Relaxed surfaces of CN4Ti5 (C2/m)

Miller indices refer to the conventional cell with roughly a = 10.0 Å, b = 3.0 Å, c = 7.4 Å, beta = 119.5°. A slab's termination, or an adsorbate's site, needn't be the most stable one. Unless it was free, the lattice is the bulk crystal's, which may come from another functional.

A (31-2) slab (5 C, 20 N and 25 Ti atoms), relaxed in r2SCAN:
50
Lattice="6.7213 0 0 0.0023 6.7217 0 0 0 23.2318" pbc="T T F"
C 0.011 0.004 7.279
N 4.029 1.367 7.343
N 1.36 2.685 7.349
N 5.377 4.024 7.339
N 2.684 5.359 7.331
Ti 4.712 6.054 7.444
Ti 2.012 0.664 7.477
Ti 6.067 2.009 7.483
Ti 3.36 3.353 7.495
Ti 0.667 4.717 7.469
N 2.02 0.689 9.485
Ti 4.069 1.314 9.501
N 6.06 2.024 9.49
Ti 1.343 2.682 9.493
N 3.357 3.352 9.483
Ti 5.363 4.063 9.494
N 0.676 4.69 9.468
Ti 2.703 5.404 9.511
C 4.711 6.048 9.474
Ti 6.712 6.704 9.493
N 0.009 0.026 11.617
Ti 2.043 0.655 11.627
N 4.045 1.354 11.617
Ti 6.054 2.019 11.616
N 1.343 2.685 11.615
Ti 3.344 3.383 11.605
N 5.378 4.013 11.615
Ti 0.683 4.723 11.633
C 2.695 5.38 11.616
Ti 4.706 6.038 11.599
N 2.031 0.687 13.749
Ti 4.044 1.356 13.739
N 6.049 2.015 13.741
Ti 1.318 2.725 13.73
N 3.368 3.35 13.747
Ti 5.399 4.056 13.739
Ti 2.687 5.357 13.721
Ti 0.027 6.697 13.738
C 0.679 4.712 13.758
N 4.714 6.07 13.764
Ti 2.027 0.685 15.737
Ti 6.042 2.029 15.749
Ti 3.375 3.375 15.754
Ti 0.678 4.706 15.788
Ti 4.723 6.043 15.763
N 0.01 0.014 15.893
N 4.028 1.354 15.883
N 1.359 2.671 15.889
N 2.705 5.402 15.901
C 5.377 4.035 15.953

A (101) slab (5 C, 20 N and 25 Ti atoms), relaxed in r2SCAN:
50
Lattice="3.0044 0 0 0 15.0401 0 0 0 23.2671" pbc="T T F"
C 1.502 10.533 7.31
N 1.502 1.516 7.35
N 1.502 4.494 7.352
N 1.502 7.488 7.353
N 1.502 13.59 7.357
Ti 0 0.015 7.507
Ti 0 3.003 7.517
Ti 0 6.013 7.484
Ti 0 9.036 7.481
Ti 0 12.039 7.466
Ti 1.502 1.498 9.538
N 0 3.001 9.501
Ti 1.502 4.537 9.531
C 0 6.023 9.5
Ti 1.502 7.508 9.514
N 0 9.045 9.498
Ti 1.502 10.553 9.491
N 0 12.039 9.493
Ti 1.502 13.522 9.507
N 0 15.032 9.501
Ti 0 0.017 11.635
C 1.502 1.507 11.634
Ti 0 2.996 11.632
N 1.502 4.532 11.65
Ti 0 6.037 11.61
N 1.502 7.537 11.645
Ti 0 9.027 11.634
N 1.502 10.517 11.622
N 1.502 13.522 11.617
Ti 0 12.017 11.657
Ti 1.502 1.516 13.729
Ti 1.502 13.517 13.736
N 0 0.013 13.766
N 0 3.022 13.767
Ti 1.502 4.532 13.76
N 0 6.015 13.774
Ti 1.502 7.5 13.776
N 0 9.008 13.769
Ti 1.502 10.545 13.753
C 0 12.031 13.767
Ti 0 0.01 15.751
Ti 0 2.999 15.76
Ti 0 6.015 15.801
Ti 0 9.018 15.786
Ti 0 12.04 15.783
N 1.502 1.497 15.917
N 1.502 4.464 15.911
N 1.502 10.565 15.914
N 1.502 13.56 15.916
C 1.502 7.52 15.957
